Relaxed structures: amorphous Al65B35 oxynitride with 39% N

A learned potential made each cell by melting and quenching, and DFT then relaxed it at 0 K.

A cell of the glass, with its volume free (Al28B15N21O33), relaxed in r2SCAN+rVV10:
97
Lattice="10.0044 0 0 0 10.0044 0 0 0 10.0044" pbc="T T T"
B 3.267 1.051 0.121
O 5.609 2.426 0.069
Al 4.613 8.53 0.096
Al 0.866 8.937 0.085
N 1.84 7.36 0.506
Al 7.726 8.898 0.674
N 5.379 5.045 0.844
N 8.019 0.88 0.983
Al 9.854 1.572 1.135
O 0.962 0.289 1.151
Al 4.64 3.277 1.337
O 3.658 1.332 1.428
Al 6.766 6.087 1.563
O 4.486 8.17 1.836
B 7.178 0.912 2.05
Al 2.711 7.518 2.099
O 3.141 3.864 2.298
N 7.205 7.96 2.289
O 9.816 2.474 2.603
O 7.633 4.953 2.564
Al 2.998 0.701 2.943
N 6.252 0.658 2.948
O 2.388 9.04 2.904
Al 5.703 8.834 2.974
N 5.24 3.083 3.08
O 9.995 5.365 3.1
O 9.352 8.91 3.224
B 8.823 4.789 3.326
B 3.93 3.741 3.404
B 8.227 8.153 3.409
O 2.467 6.504 3.518
B 0.626 2.361 3.691
B 5.496 1.771 3.837
Al 0.899 9.472 3.779
N 1.525 1.236 3.942
Al 6.622 4.029 4.033
Al 1.457 5.001 4.082
N 4.228 1.014 4.374
O 8.412 3.998 4.407
O 7.864 7.669 4.629
N 3.429 4.13 4.719
O 5.119 8.686 4.69
N 0.82 3.339 4.753
N 5.69 5.446 4.758
O 6.42 2.254 4.881
B 4.812 0 5.235
Al 2.436 2.5 5.228
B 4.346 5.219 5.219
Al 2.416 7.149 5.208
O 1.462 8.679 5.296
O 1.235 5.907 5.636
Al 5.65 7.086 5.656
Al 9.397 3.404 5.958
N 3.9 6.4 6.076
Al 8.347 7.636 6.329
O 9 9.575 6.438
O 5.306 0.315 6.48
O 8.484 5.738 6.465
Al 6.43 2.138 6.619
O 7.699 3.484 6.656
O 9.705 1.733 6.919
Al 0.726 8.96 6.884
O 2.392 2.404 6.999
B 7.495 4.857 6.953
B 8.726 0.756 7.08
N 6.663 7.891 7.075
Al 0.361 5.824 7.159
O 9.874 7.507 7.236
O 0.097 4.111 7.535
O 5.214 2.787 7.634
O 2.865 8.295 7.566
Al 6.328 9.532 7.742
N 7.476 0.991 7.824
N 6.48 5.215 7.795
Al 3.437 6.475 7.908
Al 1.134 1.787 8.231
Al 3.573 3.066 8.155
N 1.278 9.917 8.341
O 1.74 6.077 8.386
B 2.643 9.362 8.401
Al 6.401 6.8 8.532
N 3.908 4.674 8.881
Al 5.907 3.987 8.994
Al 9.385 4.059 9.191
N 4.686 6.948 9.242
O 2.705 2.098 9.399
O 7.73 3.505 9.446
N 3.525 9.813 9.453
Al 7.218 1.825 9.551
O 0.113 2.473 9.621
O 6.257 9.179 9.593
B 1.212 6.37 9.659
B 4.531 5.571 9.803
N 9.841 5.789 9.767
B 8.942 6.893 9.901
N 9.197 8.278 9.919
O 7.496 6.627 9.989

A cell of the glass, with its volume free (Al28B15N21O33), relaxed in r2SCAN+rVV10:
97
Lattice="10.0802 0 0 0 10.0802 0 0 0 10.0802" pbc="T T T"
B 5.094 1.262 0.14
N 8.922 1.713 0.147
O 5.599 9.961 0.145
O 7.827 4.467 0.193
O 1.23 3.316 0.254
O 7.989 8.928 0.256
N 2.556 9.608 0.275
B 7.156 5.645 0.35
Al 4.226 8.747 0.397
O 2.109 5.543 0.662
B 1.597 8.536 0.667
N 3.874 1.633 0.751
Al 4.775 3.261 1.017
O 4.486 7.052 1.112
B 3.064 0.563 1.428
Al 6.769 9.554 1.515
N 6.607 5.853 1.645
Al 1.938 4.123 1.672
B 5.71 6.96 1.752
Al 8.833 1.692 2.01
N 1.314 8.036 1.986
O 4.016 9.668 2.065
O 3.577 3.986 2.248
O 2.009 1.03 2.319
N 7.385 0.748 2.637
N 6.117 8.106 2.551
N 5.7 3.313 2.836
B 0.194 7.676 2.843
Al 7.042 4.626 2.894
O 8.353 3.312 3.026
B 2.124 7.489 3.111
O 1.047 4.175 3.159
B 1.232 0.615 3.402
B 4.414 3.745 3.352
N 9.077 8.262 3.362
Al 4.521 8.724 3.386
N 9.974 1.31 3.459
O 3.393 7.407 3.515
Al 6.839 2.218 3.832
Al 7.425 7.493 3.782
N 0.987 6.915 3.893
Al 9.933 3.111 4.015
Al 8.349 9.973 4.138
O 7.164 5.791 4.263
N 1.617 9.712 4.413
O 4.013 3.92 4.614
Al 1.308 5.269 4.633
O 4.533 9.67 4.864
Al 0.354 8.412 4.953
O 7.049 8.696 4.968
O 7.195 1.022 5.163
O 6.949 3.427 5.349
N 0.198 4.151 5.524
O 9.335 9.586 5.649
Al 2.923 9.88 5.608
O 2.61 5.765 5.785
Al 6.001 9.776 5.891
Al 7.045 5.12 5.965
Al 4.002 4.696 6.171
O 9.195 2.299 6.443
O 3.068 1.282 6.524
O 0.31 7.306 6.557
Al 7.243 2.134 6.655
B 10.031 3.424 6.683
O 8.126 6.373 6.672
O 5.464 1.296 6.816
Al 9.479 0.642 6.887
B 4.21 1.887 6.859
N 5.493 5.411 7.015
Al 2.021 6.863 7.064
O 5.392 8.517 7.115
N 2.782 8.66 7.115
B 9.053 7.184 7.161
O 4.155 3.222 7.293
O 7.876 0.62 7.747
B 4.092 8.334 7.685
O 7.194 3.421 7.906
O 0.404 3.539 8.022
Al 5.822 6.902 8.036
O 2.42 5.676 8.307
N 0.455 0.574 8.369
Al 5.459 3.849 8.401
N 8.904 8.043 8.378
Al 1.795 9.461 8.635
N 4.23 7.586 8.886
Al 8.797 0.055 9.197
O 9.877 5.945 9.16
B 10.015 7.271 9.158
Al 0.408 2.181 9.29
Al 1.156 4.845 9.264
N 7.004 6.737 9.431
B 7.873 7.827 9.403
Al 7.614 2.886 9.592
N 1.007 8.053 9.556
N 5.897 2.39 9.811
O 4.623 4.638 9.792
Al 3.545 6.074 9.82

A cell of the glass, with its volume free (Al28B15N21O33), relaxed in r2SCAN+rVV10:
97
Lattice="10.2741 0 0 0 10.2741 0 0 0 10.2741" pbc="T T T"
O 0.124 6.372 0.148
B 4.243 0.878 0.314
N 5.187 1.863 0.786
O 10.253 0.469 0.888
O 5.668 5.785 0.908
Al 8.796 6.916 0.945
Al 6.976 1.784 1.029
N 0.358 3.869 1.099
Al 4.865 7.379 1.141
B 0.381 5.441 1.239
N 3.251 0.892 1.491
B 3.999 2.257 1.546
O 7.702 3.261 1.487
N 8.205 8.501 1.46
N 5.596 8.991 1.548
Al 1.667 10.051 1.471
B 6.973 9.284 1.715
O 1.664 5.799 1.808
N 3.578 3.556 1.887
Al 1.903 4.027 2.142
O 9.488 5.714 2.145
Al 9.16 9.951 2.088
N 7.455 0.409 2.28
Al 4.761 4.933 2.252
Al 9.051 3.707 2.409
O 2.665 8.886 2.449
N 4.031 6.633 2.61
Al 4.321 9.77 2.723
Al 2.199 7.183 2.81
N 0.221 9.842 3.372
O 0.521 7.401 3.477
O 5.61 4.574 3.638
O 9.473 2.338 3.679
O 1.194 4.318 3.778
Al 6.9 0.974 3.936
B 4.083 7.245 3.892
Al 10.129 5.661 4.004
O 5.209 0.446 4.065
N 8.616 4.518 4.147
O 4.64 8.463 4.121
B 0.119 8.593 4.15
Al 0.353 1.159 4.289
O 1.807 2.108 4.403
O 2.935 6.885 4.634
B 1.796 3.437 4.742
Al 6.841 4.265 4.69
B 8.845 3.162 4.831
N 7.323 2.464 4.986
Al 5.556 9.393 5.395
N 9.808 8.417 5.455
N 7.281 0.099 5.731
N 0.478 6.015 5.753
N 2.456 4 5.867
Al 2.316 5.871 5.939
O 10.166 0.798 5.976
O 5.942 7.733 6.026
B 7.139 1.553 6.117
O 9.515 3.294 6.09
B 9.75 7.088 6.051
O 6.44 4.905 6.31
Al 8.977 9.777 6.359
B 3.258 2.998 6.524
O 4.562 2.972 6.679
Al 9.594 4.919 6.736
Al 6.923 6.539 6.798
N 8.655 6.552 6.762
O 4.444 9.455 6.892
O 2.623 1.839 7.093
Al 0.966 1.207 7.281
O 3.389 6.51 7.26
N 6.826 2.028 7.434
Al 4.721 7.721 7.361
Al 5.866 3.725 7.541
O 1.807 9.916 7.644
Al 3.447 0.326 7.764
O 9.58 9.754 8.229
O 5.991 6.897 8.344
O 0.788 7.066 8.267
Al 0.817 8.766 8.546
B 7.258 1.55 8.591
N 9.743 4.824 8.637
O 7.267 4.337 8.707
O 0.384 1.968 8.815
O 4.786 4.609 8.816
Al 3.371 5.677 8.871
O 1.773 4.943 9.142
B 8.393 5.032 9.091
B 0.507 5.958 9.053
O 4.063 0.404 9.343
Al 6.17 5.556 9.548
Al 9.538 0.732 9.573
Al 0.562 3.601 9.551
N 7.804 1.19 9.73
N 3.652 7.229 9.926
O 7.96 6.032 9.956
B 2.633 8.077 10.101
N 1.609 8.914 10.223

A cell of the glass, with its volume free (Al28B15N21O33), relaxed in r2SCAN+rVV10:
97
Lattice="10.2863 0 0 0 10.2863 0 0 0 10.2863" pbc="T T T"
N 2.191 3.329 0.02
O 4.548 6.976 0.07
O 9.993 7.99 0.068
O 3.263 9.46 0.343
O 4.547 3.08 0.413
B 7.129 7.696 0.659
Al 1.855 0.201 0.798
O 7.393 3.355 0.847
O 7.278 6.389 1.028
Al 3.458 7.818 1.06
O 5.764 0.9 1.374
Al 4.292 0.018 1.646
Al 7.437 0.291 1.635
Al 0.461 7.848 1.6
N 7.21 8.731 1.648
O 2.017 6.913 1.684
Al 2.482 2.961 1.77
Al 6.918 4.949 1.808
O 2.955 1.201 1.859
O 1.149 9.471 2.081
B 7.986 2.933 2.171
N 8.248 1.632 2.587
O 3.052 4.4 2.631
O 5.43 4.729 2.593
O 0.974 2.785 2.688
N 4.015 8.743 2.695
O 9.636 7.472 2.906
N 8.06 4.13 2.968
B 7.261 8.463 2.998
B 4.22 4.994 3.053
Al 2.084 6.083 3.37
Al 2.285 9.115 3.474
B 0.521 3.51 3.687
O 6.626 7.449 3.769
O 7.735 9.502 3.769
O 0.764 4.926 3.867
N 3.908 6.048 4.017
Al 4.807 7.669 3.96
B 10.263 7.804 4.081
B 7.673 4.291 4.328
N 1.399 7.684 4.251
Al 8.493 1.907 4.402
O 7.058 3.1 4.931
N 9.993 3.058 4.857
B 8.57 9.534 4.879
O 2.863 10.043 4.854
Al 7.776 7.056 5.142
N 8.087 5.334 5.167
N 9.292 8.244 5.192
O 5.176 1.775 5.316
Al 9.841 4.926 5.254
N 8.63 0.469 5.53
B 5.706 3.009 5.478
O 2.573 2.525 5.65
Al 3.613 1.116 5.695
Al 4.296 5.886 5.887
N 4.59 7.817 5.862
Al 0.846 2.442 6.204
N 5.038 4.112 6.183
Al 3.016 8.862 6.314
O 0.252 6.023 6.393
O 6.964 7.555 6.608
B 5.742 8.314 6.644
Al 0.086 7.787 6.699
B 9.314 0.484 6.801
O 2.879 5.506 6.843
Al 3.088 3.709 6.923
N 0.348 0.918 6.983
N 1.565 8.563 7.314
N 3.464 0.252 7.368
N 5.781 9.473 7.405
N 1.26 3.591 7.593
Al 1.29 5.426 7.695
B 4.785 0.07 7.945
O 8.59 0.044 7.953
Al 5.533 4.259 8.029
Al 1.604 10.252 7.998
O 9.269 7.568 8.134
Al 7.559 6.693 8.282
N 5.753 5.995 8.4
O 3.934 3.511 8.488
O 8.397 5.224 8.748
O 6.601 3.039 8.781
Al 6.962 9.75 8.821
O 5.389 0.67 9.081
O 0.839 6.311 9.103
Al 0.948 2.704 9.186
B 10.154 7.246 9.221
Al 9.389 0.828 9.367
O 9.45 2.615 9.398
Al 8.105 3.718 9.43
B 5.536 6.943 9.417
N 6.772 7.968 9.548
N 0.941 0.719 9.621
B 3.51 3.34 9.837
O 7.85 0.476 10.185
Al 5.862 2.04 10.18

A cell of the glass, with its volume free (Al28B15N21O33), relaxed in r2SCAN+rVV10:
97
Lattice="10.1057 0 0 0 10.1057 0 0 0 10.1057" pbc="T T T"
Al 5.906 5.702 0.017
Al 9.269 4.987 0.214
O 1.166 0.111 0.42
O 9.101 3.247 0.488
Al 7.336 0.078 0.586
O 4.822 1.505 0.624
B 3.493 1.374 0.668
N 3.799 8.341 0.686
O 7.121 2.029 0.813
O 8.371 8.667 0.838
O 6.012 7.29 0.965
O 8.936 0.871 1.131
B 5.154 8.38 1.055
B 8.475 2.223 1.292
Al 5.7 2.854 1.321
N 5.402 4.557 1.315
O 2.653 5.858 1.332
Al 9.882 9.476 1.328
Al 7.842 7.072 1.417
O 9.697 6.01 1.541
O 1.009 8.17 1.648
Al 2.444 9.231 1.572
O 5.856 9.544 1.598
N 3.095 0.872 2.025
Al 3.853 4.787 2.126
Al 1.164 6.483 2.141
Al 4.915 0.622 2.602
B 2.242 1.953 2.584
O 2.656 3.313 2.585
O 8.54 2.527 2.755
O 5.411 2.271 3.003
O 7.599 5.42 2.983
O 1.066 1.676 3.109
N 7.586 7.769 3.411
N 9.527 9.632 3.424
Al 9.575 1.329 3.658
O 1.372 5.721 3.741
B 8.884 8.382 3.701
N 2.543 8.675 3.704
Al 8.014 3.87 3.779
B 7.675 6.387 3.948
N 4.113 4.771 4.038
Al 2.319 4.305 4.134
B 3.55 7.922 4.114
O 9.886 7.488 4.168
O 5.301 9.953 4.193
Al 5.2 3.247 4.503
N 4.661 7.223 4.472
Al 0.894 8.895 4.486
O 9.56 4.227 4.6
Al 6.137 8.405 4.572
B 4.725 5.794 4.899
Al 10.092 5.917 5.02
N 6.932 3.318 5.097
B 0.193 3.187 5.235
N 7.969 6.085 5.327
N 9.634 1.928 5.427
O 4.03 2.227 5.419
N 1.511 3.566 5.55
Al 4.772 0.615 5.75
O 5.402 5.346 5.992
Al 7.788 1.954 6.223
N 6.925 8.295 6.226
O 0.529 9.059 6.189
B 7.483 7.032 6.341
Al 2.667 2.622 6.511
Al 7.035 4.624 6.487
O 0.786 6.242 6.57
O 3.836 9.531 6.595
N 6.163 1.082 6.708
O 2.075 0.971 6.774
Al 0.182 0.681 6.907
O 8.562 0.398 6.98
B 2.668 9.82 7.198
Al 7.077 9.725 7.361
O 7.464 6.246 7.549
Al 0.795 7.808 7.673
N 7.688 3.163 7.753
Al 1.365 5.16 7.922
N 2.769 3.893 7.997
O 2.025 9.06 8.11
Al 6.239 1.987 8.336
O 9.26 7.521 8.441
B 4.165 4.444 8.473
N 0.3 1.525 8.612
Al 9.262 2.906 8.748
N 4.756 3.076 8.694
B 8.244 6.652 8.665
O 10.065 4.545 8.774
O 1.746 6.625 8.848
B 3.337 2.781 8.874
O 6.767 0.239 9.043
N 4.463 5.718 8.992
B 1.282 1.167 9.57
N 2.644 1.813 9.706
N 7.779 5.989 9.895
Al 3.192 6.79 9.857

A cell of the glass, with its volume free (Al28B15N21O33), relaxed in r2SCAN+rVV10:
97
Lattice="10.1647 0 0 0 10.1647 0 0 0 10.1647" pbc="T T T"
O 2.238 0.551 0.238
O 5.139 1.923 0.201
Al 3.352 2.058 0.528
O 8.394 7.819 0.515
O 0.807 8.358 0.505
B 3.407 4.878 0.626
N 2.813 6.213 0.553
O 7.349 5.064 0.686
O 5.376 7.273 0.706
Al 5.275 9.005 0.77
N 7.839 2.485 0.946
N 9.404 0.626 1.037
O 10.089 5.779 1.137
O 6.72 9.894 1.222
Al 0.917 10.001 1.164
O 2.782 3.772 1.308
Al 1.263 6.794 1.31
B 7.375 3.823 1.429
Al 6.268 1.489 1.492
Al 8.477 6.254 1.477
Al 8.342 9.275 1.55
B 8.775 1.721 1.877
Al 3.951 7.043 1.996
O 4.014 8.915 2.088
O 3.415 1.579 2.221
O 6.991 3.899 2.702
O 2.214 7.023 2.819
Al 2.808 3.071 2.938
O 1.413 10.159 2.856
O 4.744 5.961 3.045
O 9.254 8.863 2.998
Al 3.219 0.045 3.065
O 5.889 1.3 3.128
N 8.895 1.845 3.256
N 8.348 6.643 3.269
B 9.39 7.604 3.535
Al 0.275 1.097 3.793
O 1.465 2.504 3.871
Al 7.766 3.067 4.078
O 4.076 3.336 4.127
B 1.741 6.532 4.064
Al 4.24 5.101 4.422
N 0.453 7.258 4.37
Al 5.06 1.833 4.51
B 8.09 5.937 4.49
N 3.573 0.577 4.847
N 8.487 4.614 4.848
N 2.482 5.595 4.832
O 6.507 2.58 5.322
Al 2.168 1.749 5.352
B 0.588 8.146 5.434
O 0.641 0.797 5.495
O 7.469 6.727 5.557
O 5.338 5.029 5.841
B 9.387 4.322 5.896
O 9.584 8.708 5.969
N 5.058 8.212 6.134
N 1.741 8.606 6.223
Al 3.612 9.325 6.163
O 9.396 2.963 6.32
Al 1.987 4.735 6.399
Al 5.81 6.613 6.497
N 0.201 5.151 6.626
N 2.351 2.929 6.684
Al 6.383 3.737 6.676
Al 8.277 7.79 6.709
B 5.791 9.202 6.856
Al 0.405 10.024 6.967
O 5.026 0.223 7.15
N 7.159 9.083 7.286
B 1.848 7.956 7.502
B 9.01 3.241 7.643
B 10.129 6.138 7.58
N 7.88 4.164 7.745
O 2.05 0.71 7.786
B 2.333 2.126 7.819
O 5.295 2.846 7.783
O 3.076 5.258 7.786
B 7.7 5.553 8.066
N 8.818 6.576 8.076
B 7.938 9.914 8.105
N 6.345 6.074 8.179
N 0.973 7.016 8.206
N 3.024 8.272 8.244
N 9.368 9.723 8.446
Al 4.076 3.93 8.46
O 9.626 2.574 8.649
O 7.314 0.884 8.732
Al 5.522 1.21 8.656
Al 2.732 6.58 8.928
O 2.926 2.598 9.005
Al 2.975 9.837 9.061
Al 9.668 7.939 9.318
O 4.674 9.895 9.552
Al 8.765 1.487 9.664
Al 5.899 5.837 9.938
N 4.564 4.624 10.048
